Relaxed structures: Pm-3m LaPb3(110) on C2/c Pd5B2(100)

3 cells of LaPb3(110) on 4 of Pd5B2(100), with [001] along [010]; the film is strained by +4.9% and +0.9% in the plane and −1.8% along its normal. The learned potential PET-MAD placed the film on the substrate, for up to three pairs of terminations. DFT then relaxed up to 6 Å on each side of the interface, with the rest of the substrate held and the rest of the film rigid, and the same atoms of each slab alone.

The interface (32 B, 12 La, 36 Pb and 80 Pd atoms), relaxed in r2SCAN+rVV10:
160
Lattice="4.9627 0 0 0 21.9076 0 0 0 38.4" pbc="T T F"
Pd 2.087 0.616 6.832
Pd 2.853 3.353 6.833
Pd 2.087 6.093 6.832
Pd 2.853 8.83 6.833
Pd 2.087 11.57 6.832
Pd 2.853 14.307 6.833
Pd 2.087 17.047 6.832
Pd 2.853 19.784 6.833
Pd 4.535 1.389 8.095
B 1.514 2.244 8.06
Pd 0.41 4.127 8.098
B 3.43 4.983 8.055
Pd 4.535 6.866 8.095
B 1.514 7.721 8.06
Pd 0.41 9.604 8.098
B 3.43 10.46 8.055
Pd 4.535 12.343 8.095
B 1.514 13.198 8.06
Pd 0.41 15.081 8.098
B 3.43 15.937 8.055
Pd 4.535 17.82 8.095
B 1.514 18.675 8.06
Pd 0.41 20.558 8.098
B 3.43 21.414 8.055
Pd 2.144 0.597 9.479
Pd 2.809 3.335 9.481
Pd 2.144 6.073 9.479
Pd 2.809 8.812 9.481
Pd 2.144 11.55 9.479
Pd 2.809 14.289 9.481
Pd 2.144 17.027 9.479
Pd 2.809 19.766 9.481
Pd 0.431 2.566 10.615
Pd 4.528 5.304 10.614
Pd 0.431 8.043 10.615
Pd 4.528 10.781 10.614
Pd 0.431 13.52 10.615
Pd 4.528 16.258 10.614
Pd 0.431 18.997 10.615
Pd 4.528 21.734 10.614
B 3.497 1.701 10.953
B 1.461 4.441 10.954
B 3.497 7.178 10.953
B 1.461 9.917 10.954
B 3.497 12.655 10.953
B 1.461 15.394 10.954
B 3.497 18.132 10.953
B 1.461 20.871 10.954
Pd 2.127 0.561 12.149
Pd 2.836 3.299 12.149
Pd 2.127 6.038 12.149
Pd 2.836 8.776 12.149
Pd 2.127 11.515 12.149
Pd 2.836 14.253 12.149
Pd 2.127 16.991 12.149
Pd 2.836 19.73 12.149
Pd 4.608 1.381 13.101
Pd 0.355 4.12 13.101
Pd 4.608 6.858 13.101
Pd 0.355 9.597 13.101
Pd 4.608 12.335 13.101
Pd 0.355 15.073 13.101
Pd 4.608 17.812 13.101
Pd 0.355 20.55 13.101
B 1.016 0.254 14.295
B 3.917 2.992 14.285
B 1.041 5.747 14.274
B 3.932 8.477 14.293
B 1.039 11.202 14.293
B 3.938 13.95 14.285
B 1.043 16.695 14.281
B 3.907 19.433 14.262
Pd 2.006 2.155 14.601
Pd 2.949 4.891 14.583
Pd 2.026 7.641 14.619
Pd 2.95 10.372 14.624
Pd 2.023 13.098 14.568
Pd 2.947 15.857 14.608
Pd 2.008 18.591 14.631
Pd 2.923 21.314 14.606
Pd 4.598 1.384 15.816
Pd 0.354 4.141 15.775
Pd 4.615 6.89 15.802
Pd 0.359 9.617 15.822
Pd 4.647 12.344 15.805
Pd 0.368 15.081 15.799
Pd 4.581 17.844 15.772
Pd 0.304 20.569 15.827
Pd 2.041 0.591 17.04
Pd 2.933 3.322 17.043
Pd 2.073 6.048 17.036
Pd 2.917 14.265 16.961
B 3.924 16.194 17.01
B 0.991 2.505 17.067
B 4.006 5.207 17.115
B 0.993 7.977 17.13
Pd 2.92 8.807 17.15
B 4.012 10.723 17.122
Pd 2.067 11.576 17.105
Pd 2.006 16.989 17.105
B 0.924 18.909 17.092
B 0.959 13.471 17.206
Pd 2.844 19.762 17.175
B 3.986 21.67 17.197
Pd 0.383 4.06 18.477
Pd 4.663 6.722 18.481
Pd 0.306 9.473 18.547
Pd 4.644 12.295 18.524
Pd 0.169 15.061 18.516
Pd 4.581 17.713 18.459
Pd 0.259 20.432 18.538
Pd 4.748 1.331 18.551
Pb 2.549 10.661 19.726
Pb 2.192 18.126 19.724
Pb 2.77 3.385 19.797
La 2.31 7.152 19.884
La 2.55 14.211 19.855
La 2.489 21.712 19.873
Pb 4.911 5.228 21.319
Pb 4.943 16.252 21.262
Pb 0.095 1.72 21.408
Pb 4.868 8.959 21.434
Pb 0.053 12.377 21.417
Pb 4.892 19.772 21.387
La 2.483 3.467 23.207
Pb 2.478 7.088 23.211
La 2.462 10.704 23.23
Pb 2.497 14.337 23.181
La 2.459 17.97 23.178
Pb 2.464 21.661 23.207
Pb 4.95 5.235 24.85
Pb 4.95 12.537 24.85
Pb 4.95 19.84 24.85
Pb 4.949 1.572 24.855
Pb 4.949 8.875 24.855
Pb 4.949 16.177 24.855
Pb 2.468 3.403 26.562
La 2.469 7.054 26.563
Pb 2.468 10.705 26.562
La 2.469 14.356 26.563
Pb 2.468 18.008 26.562
La 2.469 21.659 26.563
Pb 4.958 1.596 28.28
Pb 4.952 5.22 28.275
Pb 4.958 8.899 28.28
Pb 4.952 12.523 28.275
Pb 4.958 16.201 28.28
Pb 4.952 19.825 28.275
La 2.468 3.412 29.917
La 2.468 10.715 29.917
La 2.468 18.017 29.917
Pb 2.464 7.058 30.14
Pb 2.464 14.361 30.14
Pb 2.464 21.663 30.14
Pb 4.944 1.374 31.584
Pb 4.949 5.433 31.578
Pb 4.944 8.676 31.584
Pb 4.949 12.736 31.578
Pb 4.944 15.979 31.584
Pb 4.949 20.038 31.578

The strained slab of Pm-3m LaPb3(110) alone (12 La and 36 Pb atoms), relaxed in r2SCAN+rVV10:
48
Lattice="4.9627 0 0 0 21.9076 0 0 0 25.6" pbc="T T F"
Pb 2.471 3.398 6.914
Pb 2.472 10.702 6.913
Pb 2.473 18.004 6.914
La 2.466 7.056 7.337
La 2.466 14.352 7.337
La 2.466 21.653 7.338
Pb 4.948 1.726 8.518
Pb 4.949 5.068 8.52
Pb 4.949 9.03 8.519
Pb 4.949 12.371 8.525
Pb 4.949 16.33 8.519
Pb 4.949 19.671 8.523
La 2.466 3.39 10.434
La 2.466 10.689 10.434
La 2.467 17.991 10.434
Pb 2.473 7.042 10.493
Pb 2.473 14.343 10.493
Pb 2.473 21.646 10.493
Pb 4.951 5.218 12.049
Pb 4.951 12.52 12.049
Pb 4.951 19.823 12.049
Pb 4.95 1.555 12.054
Pb 4.95 8.857 12.054
Pb 4.95 16.16 12.054
Pb 2.469 3.385 13.761
La 2.47 7.036 13.763
Pb 2.469 10.688 13.761
La 2.47 14.339 13.763
Pb 2.469 17.991 13.761
La 2.47 21.641 13.763
Pb 4.959 1.579 15.479
Pb 4.953 5.203 15.475
Pb 4.959 8.881 15.479
Pb 4.953 12.505 15.475
Pb 4.959 16.184 15.479
Pb 4.953 19.808 15.475
La 2.468 3.395 17.116
La 2.468 10.697 17.116
La 2.468 18 17.116
Pb 2.465 7.041 17.34
Pb 2.465 14.344 17.34
Pb 2.465 21.646 17.34
Pb 4.945 1.357 18.784
Pb 4.95 5.416 18.777
Pb 4.945 8.659 18.784
Pb 4.95 12.719 18.777
Pb 4.945 15.961 18.784
Pb 4.95 20.021 18.777

The interface (32 B, 12 La, 36 Pb and 80 Pd atoms), relaxed in r2SCAN+rVV10:
160
Lattice="4.9627 0 0 0 21.9076 0 0 0 38.4" pbc="T T F"
Pd 3.024 1.745 6.908
Pd 1.935 4.484 6.907
Pd 3.024 7.222 6.908
Pd 1.935 9.96 6.907
Pd 3.024 12.699 6.908
Pd 1.935 15.437 6.907
Pd 3.024 18.176 6.908
Pd 1.935 20.914 6.907
B 1.202 0.889 7.369
B 3.755 3.627 7.367
B 1.202 6.366 7.369
B 3.755 9.104 7.367
B 1.202 11.843 7.369
B 3.755 14.581 7.367
B 1.202 17.32 7.369
B 3.755 20.058 7.367
Pd 0.412 2.589 8.192
Pd 4.547 5.327 8.194
Pd 0.412 8.066 8.192
Pd 4.547 10.803 8.194
Pd 0.412 13.543 8.192
Pd 4.547 16.28 8.194
Pd 0.412 19.02 8.192
Pd 4.547 21.757 8.194
Pd 2.072 0.629 9.353
Pd 2.886 3.368 9.352
Pd 2.072 6.106 9.353
Pd 2.886 8.845 9.352
Pd 2.072 11.583 9.353
Pd 2.886 14.322 9.352
Pd 2.072 17.06 9.353
Pd 2.886 19.799 9.352
B 1.472 2.201 10.637
B 3.487 4.939 10.635
B 1.472 7.677 10.637
B 3.487 10.416 10.635
B 1.472 13.154 10.637
B 3.487 15.893 10.635
B 1.472 18.631 10.637
B 3.487 21.37 10.635
Pd 4.492 1.368 10.746
Pd 0.468 4.106 10.747
Pd 4.492 6.845 10.746
Pd 0.468 9.583 10.747
Pd 4.492 12.321 10.746
Pd 0.468 15.059 10.747
Pd 4.492 17.798 10.746
Pd 0.468 20.536 10.747
Pd 2.134 0.573 12.018
Pd 2.829 3.311 12.018
Pd 2.134 6.05 12.018
Pd 2.829 8.788 12.018
Pd 2.134 11.527 12.018
Pd 2.829 14.265 12.018
Pd 2.134 17.003 12.018
Pd 2.829 19.742 12.018
Pd 0.451 2.527 13.198
Pd 4.512 5.285 13.202
Pd 0.444 8.013 13.216
Pd 4.514 10.737 13.201
Pd 0.447 13.496 13.191
Pd 4.513 16.23 13.214
Pd 0.456 18.967 13.218
Pd 4.526 21.698 13.209
B 3.498 1.681 13.472
B 1.466 4.425 13.48
B 3.495 7.174 13.514
B 1.468 9.905 13.48
B 3.494 12.63 13.48
B 1.466 15.389 13.486
B 3.5 18.129 13.479
B 1.477 20.855 13.515
Pd 2.142 0.554 14.718
Pd 2.863 3.307 14.683
Pd 2.104 6.044 14.695
Pd 2.82 8.791 14.718
Pd 2.106 11.506 14.709
Pd 2.848 14.246 14.69
Pd 2.122 17.02 14.685
Pd 2.868 19.734 14.716
Pd 0.366 4.116 15.633
Pd 4.599 12.326 15.612
Pd 4.628 1.366 15.675
Pd 4.577 6.863 15.711
Pd 0.31 9.592 15.713
Pd 0.388 15.076 15.692
Pd 4.634 17.809 15.69
Pd 0.376 20.541 15.702
B 4.033 3.001 16.927
B 0.967 5.683 16.922
B 0.921 11.217 16.928
B 3.964 13.896 16.862
B 0.968 0.21 16.991
B 4.003 8.434 17.045
Pd 2.961 15.865 16.987
B 0.937 16.645 17.04
B 4.02 19.391 16.96
Pd 2.059 2.179 17.073
Pd 2.948 4.895 17.068
Pd 2.004 7.626 17.068
Pd 2.015 13.152 17.121
Pd 2.046 18.544 17.127
Pd 2.848 10.371 17.189
Pd 2.929 21.317 17.162
Pd 4.603 12.357 18.333
Pd 4.631 1.453 18.356
Pd 0.376 4.114 18.371
Pd 0.276 9.649 18.429
Pd 0.19 15.025 18.425
Pd 4.629 17.797 18.425
Pd 0.329 20.605 18.447
Pd 4.701 6.845 18.46
Pb 2.219 12.032 19.684
Pb 2.603 19.514 19.68
La 2.292 1.103 19.809
Pb 2.73 4.852 19.772
La 2.534 8.446 19.798
La 2.529 15.945 19.777
Pb 4.911 3.03 21.238
Pb 4.944 13.878 21.167
Pb 0.106 6.526 21.323
Pb 4.928 10.367 21.299
Pb 0.061 17.785 21.319
Pb 4.881 21.201 21.342
Pb 2.489 1.169 23.134
La 2.486 4.787 23.14
Pb 2.473 8.484 23.132
La 2.478 12.169 23.105
Pb 2.515 15.811 23.106
La 2.475 19.449 23.151
Pb 4.961 3.007 24.775
Pb 4.962 6.669 24.77
Pb 4.961 10.309 24.775
Pb 4.962 13.972 24.77
Pb 4.961 17.612 24.775
Pb 4.962 21.274 24.77
La 2.481 1.186 26.484
Pb 2.48 4.837 26.482
La 2.481 8.488 26.484
Pb 2.48 12.14 26.482
La 2.481 15.791 26.484
Pb 2.48 19.442 26.482
Pb 0.007 3.03 28.2
Pb 0.001 6.655 28.196
Pb 0.007 10.333 28.2
Pb 0.001 13.957 28.196
Pb 0.007 17.636 28.2
Pb 0.001 21.26 28.196
La 2.479 4.847 29.837
La 2.479 12.149 29.837
La 2.479 19.452 29.837
Pb 2.476 1.19 30.061
Pb 2.476 8.493 30.061
Pb 2.476 15.795 30.061
Pb 4.956 2.808 31.505
Pb 4.961 6.868 31.498
Pb 4.956 10.111 31.505
Pb 4.961 14.171 31.498
Pb 4.956 17.413 31.505
Pb 4.961 21.473 31.498

The interface (32 B, 12 La, 36 Pb and 80 Pd atoms), relaxed in r2SCAN+rVV10:
160
Lattice="4.9627 0 0 0 21.9076 0 0 0 38.4" pbc="T T F"
Pd 2.087 0.616 6.752
Pd 2.853 3.353 6.754
Pd 2.087 6.093 6.752
Pd 2.853 8.83 6.754
Pd 2.087 11.57 6.752
Pd 2.853 14.307 6.754
Pd 2.087 17.047 6.752
Pd 2.853 19.784 6.754
Pd 4.535 1.389 8.015
B 1.514 2.244 7.98
Pd 0.41 4.127 8.018
B 3.43 4.983 7.975
Pd 4.535 6.866 8.015
B 1.514 7.721 7.98
Pd 0.41 9.604 8.018
B 3.43 10.46 7.975
Pd 4.535 12.343 8.015
B 1.514 13.198 7.98
Pd 0.41 15.081 8.018
B 3.43 15.937 7.975
Pd 4.535 17.82 8.015
B 1.514 18.675 7.98
Pd 0.41 20.558 8.018
B 3.43 21.414 7.975
Pd 2.144 0.597 9.399
Pd 2.809 3.335 9.401
Pd 2.144 6.073 9.399
Pd 2.809 8.812 9.401
Pd 2.144 11.55 9.399
Pd 2.809 14.289 9.401
Pd 2.144 17.027 9.399
Pd 2.809 19.766 9.401
Pd 0.431 2.566 10.535
Pd 4.528 5.304 10.534
Pd 0.431 8.043 10.535
Pd 4.528 10.781 10.534
Pd 0.431 13.52 10.535
Pd 4.528 16.258 10.534
Pd 0.431 18.997 10.535
Pd 4.528 21.734 10.534
B 3.497 1.701 10.873
B 1.461 4.441 10.874
B 3.497 7.178 10.873
B 1.461 9.917 10.874
B 3.497 12.655 10.873
B 1.461 15.394 10.874
B 3.497 18.132 10.873
B 1.461 20.871 10.874
Pd 2.127 0.561 12.07
Pd 2.836 3.299 12.07
Pd 2.127 6.038 12.07
Pd 2.836 8.776 12.07
Pd 2.127 11.515 12.07
Pd 2.836 14.253 12.07
Pd 2.127 16.991 12.07
Pd 2.836 19.73 12.07
Pd 4.608 1.381 13.021
Pd 0.355 4.12 13.021
Pd 4.608 6.858 13.021
Pd 0.355 9.597 13.021
Pd 4.608 12.335 13.021
Pd 0.355 15.073 13.021
Pd 4.608 17.812 13.021
Pd 0.355 20.55 13.021
B 1.037 0.262 14.207
B 3.929 3.008 14.214
B 1.046 5.739 14.187
B 3.922 8.47 14.206
B 1.029 11.219 14.217
B 3.92 13.955 14.203
B 1.036 16.687 14.21
B 3.917 19.425 14.192
Pd 2.019 2.163 14.5
Pd 2.018 7.624 14.538
Pd 2.941 10.371 14.501
Pd 2.006 13.122 14.516
Pd 2.941 15.845 14.537
Pd 2.02 18.585 14.542
Pd 2.949 21.321 14.507
Pd 2.945 4.91 14.553
Pd 4.618 1.401 15.707
Pd 0.373 4.153 15.723
Pd 4.62 6.879 15.744
Pd 0.339 9.617 15.693
Pd 4.58 12.368 15.735
Pd 0.343 15.084 15.746
Pd 4.609 17.826 15.703
Pd 0.357 20.574 15.727
Pd 2.062 0.594 16.911
Pd 2.91 3.32 16.942
Pd 2.013 11.557 16.903
B 3.972 5.25 17
B 0.973 7.98 17.025
Pd 2.925 8.823 16.955
B 3.966 10.728 17.043
Pd 2.877 14.265 17.044
B 3.985 16.194 17.026
Pd 2.036 17.025 17.014
B 0.998 18.944 16.995
Pd 2.967 19.771 16.999
B 0.96 2.509 17.067
B 0.931 13.447 17.092
B 4.004 21.667 17.057
Pd 2.038 6.061 17.161
Pd 4.652 1.33 18.421
Pd 0.239 4.057 18.441
Pd 0.307 9.555 18.395
Pd 4.666 17.758 18.412
Pd 4.61 6.81 18.474
Pd 4.623 12.253 18.483
Pd 0.247 14.994 18.482
Pd 0.394 20.505 18.46
Pb 2.304 7.85 19.605
Pb 2.23 11.351 19.634
Pb 2.647 15.549 19.596
Pb 2.413 18.891 19.639
Pb 2.211 0.697 19.663
Pb 2.639 4.125 19.656
Pb 4.925 13.441 21.121
Pb 0.004 6.001 21.214
Pb 4.788 20.719 21.275
La 4.869 2.425 21.508
La 4.81 9.672 21.451
La 0.002 17.074 21.479
Pb 2.386 0.552 23.101
Pb 2.404 4.267 23.113
Pb 2.389 7.833 23.088
Pb 2.372 11.593 23.07
Pb 2.43 15.154 23.068
Pb 2.422 18.9 23.106
Pb 4.883 2.419 24.78
La 4.883 6.069 24.782
Pb 4.883 9.721 24.78
La 4.883 13.372 24.782
Pb 4.883 17.024 24.78
La 4.883 20.674 24.782
Pb 2.402 0.599 26.485
Pb 2.401 4.239 26.49
Pb 2.402 7.902 26.485
Pb 2.401 11.542 26.49
Pb 2.402 15.204 26.485
Pb 2.401 18.844 26.49
Pb 4.889 6.073 28.035
Pb 4.889 13.376 28.035
Pb 4.889 20.678 28.035
La 4.877 2.422 28.132
La 4.877 9.724 28.132
La 4.877 17.027 28.132
Pb 2.399 4.084 30.048
Pb 2.399 11.387 30.048
Pb 2.399 18.689 30.048
Pb 2.399 0.781 30.052
Pb 2.399 8.083 30.052
Pb 2.399 15.386 30.052
La 4.878 6.087 31.199
La 4.878 13.39 31.199
La 4.878 20.692 31.199
Pb 4.888 2.432 31.719
Pb 4.888 9.735 31.719
Pb 4.888 17.037 31.719

The strained slab of Pm-3m LaPb3(110) alone (12 La and 36 Pb atoms), relaxed in r2SCAN+rVV10:
48
Lattice="4.9627 0 0 0 21.9076 0 0 0 25.6" pbc="T T F"
Pb 2.377 0.341 6.841
Pb 2.377 4.534 6.839
Pb 2.377 7.643 6.841
Pb 2.377 11.837 6.839
Pb 2.377 14.946 6.841
Pb 2.377 19.139 6.839
Pb 4.859 6.088 8.316
Pb 4.859 13.391 8.316
Pb 4.859 20.693 8.316
La 4.86 2.437 8.481
La 4.86 9.739 8.481
La 4.86 17.042 8.481
Pb 2.38 0.656 10.15
Pb 2.38 4.214 10.15
Pb 2.38 7.958 10.15
Pb 2.38 11.517 10.15
Pb 2.38 15.261 10.15
Pb 2.38 18.819 10.15
Pb 4.863 2.434 11.839
La 4.863 6.085 11.841
Pb 4.863 9.737 11.839
La 4.863 13.387 11.841
Pb 4.863 17.039 11.839
La 4.863 20.69 11.841
Pb 2.382 0.615 13.544
Pb 2.381 4.255 13.549
Pb 2.382 7.918 13.544
Pb 2.381 11.557 13.549
Pb 2.382 15.22 13.544
Pb 2.381 18.86 13.549
Pb 4.869 6.089 15.094
Pb 4.869 13.392 15.094
Pb 4.869 20.694 15.094
La 4.857 2.438 15.191
La 4.857 9.74 15.191
La 4.857 17.043 15.191
Pb 2.379 0.796 17.111
Pb 2.379 4.1 17.107
Pb 2.379 8.099 17.111
Pb 2.379 11.402 17.107
Pb 2.379 15.401 17.111
Pb 2.379 18.705 17.107
La 4.858 6.103 18.258
La 4.858 13.405 18.258
La 4.858 20.708 18.258
Pb 4.868 2.448 18.778
Pb 4.868 9.75 18.778
Pb 4.868 17.053 18.778
